Relaxed structures: P42/mnm TaO2(110) on P21/m MoTe2(001)

6 cells of TaO2(110) on 5 of MoTe2(001), with [1-11] along [1-10]; the film is strained by −3.2% and −4.6% in the plane and +1.3% along its normal. The learned potential PET-MAD placed the film on the substrate, for up to three pairs of terminations. DFT then relaxed up to 6 Å on each side of the interface, with the rest of the substrate held and the rest of the film rigid, and the same atoms of each slab alone.

The interface (20 Mo, 96 O, 48 Ta and 40 Te atoms), relaxed in r2SCAN+rVV10:
204
Lattice="3.4973 6.3308 0 -13.989 6.3308 0 0 0 40.32" pbc="T T F"
Te -7.869 3.628 6.829
Te -4.371 3.628 6.829
Te -0.874 3.628 6.829
Te -11.366 9.959 6.829
Te -7.869 9.959 6.829
Te -13.115 6.771 7.401
Te -9.618 6.771 7.401
Te -6.12 6.771 7.401
Te -2.623 6.771 7.401
Te 0.874 6.771 7.401
Mo -6.119 4.297 8.778
Mo -2.622 4.297 8.778
Mo 0.876 4.297 8.778
Mo -9.616 10.628 8.778
Mo -6.119 10.628 8.778
Mo -4.374 2.01 8.981
Mo -0.877 2.01 8.981
Mo -11.369 8.34 8.981
Mo -7.871 8.34 8.981
Mo -4.374 8.34 8.981
Te -11.373 5.863 10.328
Te -7.876 5.863 10.328
Te -4.379 5.863 10.328
Te -0.881 5.863 10.328
Te 2.616 5.863 10.328
Te -2.623 2.672 10.93
Te 0.874 2.672 10.93
Te -9.617 9.003 10.93
Te -6.12 9.003 10.93
Te -2.623 9.003 10.93
Te 0.898 6.146 13.894
Te -13.092 6.154 13.95
Te -2.639 6.155 13.874
Te -9.618 6.186 13.994
Te -6.136 6.19 13.952
Te -0.857 3.03 14.488
Te -4.377 3.061 14.488
Te -4.399 9.422 14.53
Te -11.349 9.379 14.554
Te -7.874 9.396 14.581
Mo -0.876 5.518 15.812
Mo -11.369 5.54 15.938
Mo -7.855 5.549 15.928
Mo -4.349 5.533 15.865
Mo 2.628 5.532 15.884
Mo -2.641 1.484 16.026
Mo -2.664 7.818 16.012
Mo -13.111 7.816 16.082
Mo -9.641 7.83 16.148
Mo -6.119 7.83 16.106
Te -6.103 3.934 17.396
Te -2.623 3.957 17.419
Te 0.84 3.972 17.433
Te -9.637 10.321 17.482
Te -6.115 10.306 17.515
Te -0.914 7.151 17.918
Te -0.902 0.887 17.991
Te -4.34 7.178 18.025
Te -11.405 7.183 18.086
Te -7.845 7.221 18.055
O -9.927 8.868 20.391
O -4.809 2.64 20.473
O 2.331 4.729 20.484
O -6.664 4.815 20.453
O 0.501 6.848 20.519
O -9.187 6.237 20.776
O -4.013 4.968 21.399
O -5.912 7.097 21.383
O -0.471 0.808 21.464
O -2.309 2.844 21.452
O -9.21 11.344 21.527
O -7.465 9.387 21.565
Ta -5.635 3.854 21.665
O -0.125 4.687 21.734
Ta 1.56 5.847 21.745
O -1.978 6.713 21.728
O -3.686 8.841 21.699
O -12.376 8.889 21.736
Ta -10.637 9.982 21.719
Ta -7.522 5.897 21.834
Ta -0.401 7.924 21.756
Ta -10.7 5.147 21.865
Ta -8.959 8.004 21.887
Ta -0.386 2.737 22.032
Ta -3.991 6.896 22.031
Ta -2.106 4.724 22.114
Ta -12.516 6.933 22.156
Ta -5.622 8.93 22.203
O -8.776 4.51 22.438
O -10.577 7.09 22.617
O -4.683 2.757 23.203
O 0.624 7.006 23.235
O -6.3 4.895 23.265
O 2.357 4.861 23.261
O -9.679 9.323 23.402
O -8.051 6.976 23.464
O -7.462 11.06 23.816
O -0.484 2.556 23.873
O -2.29 4.638 23.928
O -4.061 6.695 23.876
O -12.831 6.693 23.984
O -5.905 8.715 24.009
O -1.555 6.903 25.046
O 0.222 4.954 25.078
O -11.972 9.042 25.092
O -3.281 9.04 25.075
O -8.48 4.641 25.23
O -10.239 7.127 25.334
Ta -4.756 2.56 25.361
Ta -6.521 4.707 25.352
Ta 2.231 4.72 25.409
Ta -11.648 5.777 25.44
Ta -8.254 6.669 25.438
Ta 0.416 6.94 25.39
Ta -9.991 9.111 25.37
Ta 0.453 1.611 25.507
O -2.756 2.599 25.47
Ta -1.175 3.684 25.492
O -4.493 4.548 25.545
Ta -3.086 5.828 25.502
O 2.435 6.732 25.485
Ta -4.749 7.88 25.517
Ta -6.668 10.045 25.45
O -6.254 6.675 25.645
O -8.025 8.67 25.64
O -9.81 11.127 25.666
O -0.316 2.706 27.002
O -2.064 4.816 27.002
O -12.556 6.926 27.002
O -3.813 6.926 27.002
O -5.562 9.037 27.002
O -7.31 11.147 27.002
O -4.888 2.54 27.46
O -6.636 4.65 27.46
O 2.107 4.65 27.46
O -8.385 6.76 27.46
O 0.358 6.76 27.46
O -10.134 8.87 27.46
O -0.665 0.637 28.909
O -2.414 2.747 28.909
Ta -5.681 3.666 28.944
O -4.162 4.857 28.909
Ta -7.43 5.776 28.944
Ta 1.314 5.776 28.944
O -5.911 6.968 28.909
Ta -9.178 7.886 28.944
Ta -0.435 7.886 28.944
O -7.659 9.078 28.909
Ta -10.927 9.996 28.944
O -9.408 11.188 28.909
Ta -0.406 2.63 29.019
Ta -2.155 4.74 29.019
Ta -12.647 6.851 29.019
Ta -3.904 6.851 29.019
Ta -5.652 8.961 29.019
Ta -7.401 11.071 29.019
O -8.914 4.599 29.406
O -0.171 4.599 29.406
O -10.663 6.71 29.406
O -1.92 6.71 29.406
O -12.411 8.82 29.406
O -3.668 8.82 29.406
O -4.633 2.75 30.523
O -6.381 4.86 30.523
O 2.362 4.86 30.523
O -8.13 6.97 30.523
O 0.613 6.97 30.523
O -9.879 9.081 30.523
O -0.658 2.419 31.125
O -2.406 4.529 31.125
O -12.898 6.64 31.125
O -4.155 6.64 31.125
O -5.904 8.75 31.125
O -7.652 10.86 31.125
Ta -4.925 2.533 32.335
Ta -6.674 4.643 32.335
Ta 2.07 4.643 32.335
Ta -8.422 6.753 32.335
Ta 0.321 6.753 32.335
Ta -10.171 8.864 32.335
O -8.673 4.773 32.45
O 0.07 4.773 32.45
O -10.422 6.883 32.45
O -1.679 6.883 32.45
O -12.171 8.994 32.45
O -3.428 8.994 32.45
Ta 0.188 1.347 32.65
Ta -1.56 3.458 32.65
Ta -12.052 5.568 32.65
Ta -3.309 5.568 32.65
Ta -5.057 7.678 32.65
Ta -6.806 9.788 32.65
O -3.116 2.24 33.217
O -4.865 4.35 33.217
O -6.614 6.46 33.217
O 2.13 6.46 33.217
O -8.362 8.57 33.217
O -10.111 10.681 33.217
O -0.412 2.633 33.925
O -2.16 4.744 33.925
O -12.652 6.854 33.925
O -3.909 6.854 33.925
O -5.658 8.964 33.925
O -7.406 11.074 33.925

The strained slab of P42/mnm TaO2(110) alone (96 O and 48 Ta atoms), relaxed in r2SCAN+rVV10:
144
Lattice="3.4973 6.3308 0 -13.989 6.3308 0 0 0 26.88" pbc="T T F"
O -4.938 2.605 6.487
O -6.673 4.622 6.492
O -8.259 6.81 6.609
O 0.303 6.885 6.619
O 2.109 4.72 6.761
O -10.106 8.949 6.75
O -4.046 5.109 7.418
O -5.791 7.205 7.637
O -0.638 0.711 7.704
O -2.265 2.844 7.67
O -7.604 9.213 7.691
O -9.285 11.322 7.701
Ta -4.026 1.878 7.913
Ta -7.134 5.722 7.881
Ta 1.163 5.91 7.874
Ta -9.09 7.824 7.859
Ta -5.562 3.8 8.039
O -0.295 4.546 7.999
O -10.744 6.691 7.965
O -12.439 8.855 8.032
Ta -10.84 10.127 8.044
O -8.908 4.706 8.087
O -1.963 6.739 8.131
O -3.694 8.825 8.128
Ta -2.298 4.774 8.28
Ta -12.731 6.911 8.335
Ta -5.686 9.078 8.311
Ta -0.422 2.572 8.421
Ta -3.942 6.847 8.409
Ta -7.385 11.057 8.429
O 2.277 4.848 9.494
O 0.507 6.878 9.491
O -8.191 7.036 9.471
O -9.979 9.049 9.486
O -4.674 2.736 9.682
O -6.514 4.848 9.659
O -2.439 4.575 10.139
O -0.701 2.458 10.228
O -12.846 6.694 10.162
O -4.177 6.672 10.242
O -5.825 8.836 10.15
O -7.613 10.955 10.238
O 0.087 4.645 11.42
O -10.376 6.863 11.42
O -12.129 9.066 11.365
O -8.646 4.978 11.511
Ta -8.396 6.969 11.511
O -1.634 6.996 11.546
O -3.34 8.918 11.522
Ta -4.867 2.671 11.607
Ta -6.638 4.624 11.608
Ta 2.064 4.744 11.598
Ta 0.392 6.661 11.553
Ta -10.106 8.869 11.619
Ta 0.424 1.526 11.782
Ta -1.521 3.652 11.779
Ta -3.074 5.716 11.768
Ta -11.941 5.79 11.799
O 2.372 6.726 11.816
Ta -4.973 7.889 11.791
Ta -6.523 9.967 11.776
O -9.896 10.873 11.786
O -2.883 2.295 11.88
O -6.417 6.612 11.865
O -8.149 8.967 11.856
O -4.703 4.679 11.968
O -0.426 2.672 13.277
O -2.174 4.782 13.277
O -12.666 6.892 13.277
O -3.923 6.892 13.277
O -5.672 9.002 13.277
O -7.42 11.113 13.277
O -4.998 2.505 13.736
O -6.747 4.616 13.736
O 1.996 4.616 13.736
O -8.495 6.726 13.736
O 0.248 6.726 13.736
O -10.244 8.836 13.736
O -0.775 0.602 15.185
O -2.524 2.713 15.185
Ta -5.791 3.631 15.219
O -4.272 4.823 15.185
Ta -7.54 5.742 15.219
Ta 1.203 5.742 15.219
O -6.021 6.933 15.185
Ta -9.288 7.852 15.219
Ta -0.545 7.852 15.219
O -7.77 9.043 15.185
Ta -11.037 9.962 15.219
O -9.518 11.154 15.185
Ta -0.516 2.596 15.295
Ta -2.265 4.706 15.295
Ta -12.757 6.816 15.295
Ta -4.014 6.816 15.295
Ta -5.762 8.927 15.295
Ta -7.511 11.037 15.295
O -9.024 4.565 15.682
O -0.281 4.565 15.682
O -10.773 6.675 15.682
O -2.03 6.675 15.682
O -12.522 8.786 15.682
O -3.778 8.786 15.682
O -4.743 2.715 16.799
O -6.492 4.826 16.799
O 2.252 4.826 16.799
O -8.24 6.936 16.799
O 0.503 6.936 16.799
O -9.989 9.046 16.799
O -0.768 2.385 17.401
O -2.517 4.495 17.401
O -13.008 6.605 17.401
O -4.265 6.605 17.401
O -6.014 8.716 17.401
O -7.763 10.826 17.401
Ta -5.035 2.499 18.61
Ta -6.784 4.609 18.61
Ta 1.959 4.609 18.61
Ta -8.533 6.719 18.61
Ta 0.211 6.719 18.61
Ta -10.281 8.829 18.61
O -8.784 4.739 18.726
O -0.04 4.739 18.726
O -10.532 6.849 18.726
O -1.789 6.849 18.726
O -12.281 8.959 18.726
O -3.538 8.959 18.726
Ta 0.078 1.313 18.926
Ta -1.67 3.423 18.926
Ta -12.162 5.534 18.926
Ta -3.419 5.534 18.926
Ta -5.168 7.644 18.926
Ta -6.916 9.754 18.926
O -3.226 2.205 19.492
O -4.975 4.316 19.492
O -6.724 6.426 19.492
O 2.019 6.426 19.492
O -8.472 8.536 19.492
O -10.221 10.646 19.492
O -0.522 2.599 20.201
O -2.271 4.709 20.201
O -12.762 6.819 20.201
O -4.019 6.819 20.201
O -5.768 8.93 20.201
O -7.517 11.04 20.201

The interface (20 Mo, 96 O, 48 Ta and 40 Te atoms), relaxed in r2SCAN+rVV10:
204
Lattice="3.4973 6.3308 0 -13.989 6.3308 0 0 0 40.32" pbc="T T F"
Te -9.613 5.041 6.7
Te -6.115 5.041 6.7
Te -2.618 5.041 6.7
Te 0.879 5.041 6.7
Te -9.613 11.372 6.7
Te -0.872 1.897 7.27
Te -11.364 8.228 7.27
Te -7.867 8.228 7.27
Te -4.369 8.228 7.27
Te -0.872 8.228 7.27
Mo -7.865 4.376 8.65
Mo -4.368 4.376 8.65
Mo -0.871 4.376 8.65
Mo -11.363 10.707 8.65
Mo -7.865 10.707 8.65
Mo -13.115 6.663 8.85
Mo -9.618 6.663 8.85
Mo -6.121 6.663 8.85
Mo -2.623 6.663 8.85
Mo 0.874 6.663 8.85
Te -6.119 2.803 10.199
Te -2.622 2.803 10.199
Te 0.875 2.803 10.199
Te -9.616 9.134 10.199
Te -6.119 9.134 10.199
Te -11.366 5.999 10.8
Te -7.869 5.999 10.8
Te -4.372 5.999 10.8
Te -0.874 5.999 10.8
Te 2.623 5.999 10.8
Te -4.361 3.158 13.791
Te -0.85 3.159 13.762
Te -11.349 9.482 13.768
Te -7.84 9.48 13.781
Te -4.339 9.488 13.799
Te -13.095 6.27 14.375
Te -9.591 6.272 14.378
Te -6.082 6.271 14.399
Te -2.597 6.299 14.382
Te 0.89 6.294 14.382
Mo -2.594 3.81 15.711
Mo 0.885 3.804 15.722
Mo -9.607 10.12 15.721
Mo -6.101 10.128 15.738
Mo -6.103 3.802 15.765
Mo -0.83 1.519 15.914
Mo -11.343 7.833 15.908
Mo -7.808 7.832 15.922
Mo -4.318 7.846 15.943
Mo -0.839 7.853 15.944
Te -11.34 5.357 17.31
Te -7.84 5.361 17.317
Te -4.318 5.363 17.302
Te -0.834 5.371 17.306
Te 2.653 5.367 17.265
Te -2.576 2.19 17.846
Te -9.59 8.435 17.825
Te 0.908 2.158 17.874
Te -6.078 8.488 17.881
Te -2.59 8.464 17.913
O -5.806 5.29 20.447
O -4.174 3.069 20.522
O 2.616 5.192 20.55
O 0.831 7.344 20.548
O -7.72 7.36 20.519
O -9.55 9.441 20.584
O -1.48 3.612 20.682
O -3.385 5.774 21.248
O 0.122 1.075 21.404
O -6.895 9.698 21.439
O -5.226 7.635 21.57
O -8.797 11.66 21.618
O -8.363 5.116 21.661
Ta -6.731 6.253 21.688
Ta -4.68 4.303 21.752
Ta 1.829 6.492 21.791
O -10.071 7.238 21.794
Ta -8.442 8.529 21.811
Ta -10.507 10.504 21.805
Ta -0.072 2.997 21.89
O -6.477 3.196 21.867
Ta -2.837 2.501 21.976
O 0.336 5.002 21.952
Ta -1.648 5.157 22.007
Ta -3.226 7.585 22.045
O -11.944 9.209 21.993
Ta -10.347 5.283 22.075
O -1.333 7.198 22.094
Ta -12.036 7.218 22.206
Ta -4.986 9.503 22.191
O -5.779 5.429 23.277
O -7.605 7.438 23.258
O -9.357 9.525 23.308
O -4.147 3.238 23.441
O 2.845 5.297 23.358
O -2.368 1.081 23.474
O 0.007 2.952 23.879
O -10.455 5.071 23.912
O -3.447 7.229 23.882
O -1.728 5.149 23.97
O -12.341 7.148 24.013
O -5.239 9.349 23.993
O -9.811 7.377 25.047
O -7.973 5.337 25.132
O -6.397 3.339 25.198
O -11.473 9.445 25.236
Ta -4.372 3.15 25.401
Ta 2.694 5.135 25.386
Ta -5.96 5.252 25.357
O 0.67 5.37 25.383
Ta -7.808 7.336 25.412
Ta 1.1 7.301 25.42
O -0.896 7.449 25.397
Ta -9.477 9.329 25.409
Ta 0.896 2.09 25.498
Ta -0.767 4.047 25.465
Ta -11.25 6.188 25.544
Ta -2.477 6.325 25.492
Ta -4.198 8.288 25.519
O -7.463 9.305 25.501
Ta -5.995 10.547 25.537
O -9.273 11.335 25.53
O -3.946 5.072 25.648
O -5.811 7.275 25.558
O -2.385 2.986 25.66
O -0.404 0.69 25.761
O 0.204 3.157 27.027
O -10.288 5.267 27.027
O -1.545 5.267 27.027
O -12.037 7.377 27.027
O -3.294 7.377 27.027
O -5.042 9.487 27.027
O -4.369 2.99 27.485
O -6.117 5.101 27.485
O 2.626 5.101 27.485
O -7.866 7.211 27.485
O 0.877 7.211 27.485
O -9.615 9.321 27.485
O -0.146 1.087 28.935
O -1.894 3.198 28.935
O -3.643 5.308 28.935
O -5.392 7.418 28.935
O -7.14 9.528 28.935
O -8.889 11.639 28.935
Ta -3.413 2.006 28.969
Ta 0.113 3.081 29.045
Ta -5.162 4.116 28.969
Ta -10.379 5.191 29.045
Ta -1.636 5.191 29.045
Ta -6.91 6.226 28.969
Ta 1.833 6.227 28.969
Ta -12.127 7.301 29.045
Ta -3.384 7.301 29.045
Ta -8.659 8.337 28.969
Ta -5.133 9.412 29.045
Ta -10.408 10.447 28.969
O -8.395 5.05 29.432
O 0.348 5.05 29.432
O -10.143 7.16 29.432
O -1.4 7.16 29.432
O -11.892 9.271 29.432
O -3.149 9.271 29.432
O -2.365 1.09 30.549
O -4.113 3.2 30.549
O -5.862 5.311 30.549
O 2.881 5.311 30.549
O -7.611 7.421 30.549
O -9.359 9.531 30.549
O -0.139 2.87 31.151
O -10.63 4.98 31.151
O -1.887 4.98 31.151
O -12.379 7.09 31.151
O -3.636 7.09 31.151
O -5.384 9.2 31.151
Ta -4.406 2.984 32.36
Ta -6.154 5.094 32.36
Ta 2.589 5.094 32.36
Ta -7.903 7.204 32.36
Ta 0.84 7.204 32.36
Ta -9.652 9.314 32.36
O -6.405 3.114 32.475
O -8.154 5.224 32.475
O 0.589 5.224 32.475
O -9.903 7.334 32.475
O -1.16 7.334 32.475
O -11.651 9.444 32.475
Ta 0.708 1.798 32.676
Ta -1.041 3.908 32.676
Ta -11.533 6.019 32.676
Ta -2.789 6.019 32.676
Ta -4.538 8.129 32.676
Ta -6.287 10.239 32.676
O -0.848 0.58 33.242
O -2.597 2.69 33.242
O -4.346 4.801 33.242
O -6.094 6.911 33.242
O -7.843 9.021 33.242
O -9.591 11.131 33.242
O 0.107 3.084 33.951
O -10.384 5.194 33.951
O -1.641 5.194 33.951
O -12.133 7.304 33.951
O -3.39 7.304 33.951
O -5.138 9.415 33.951
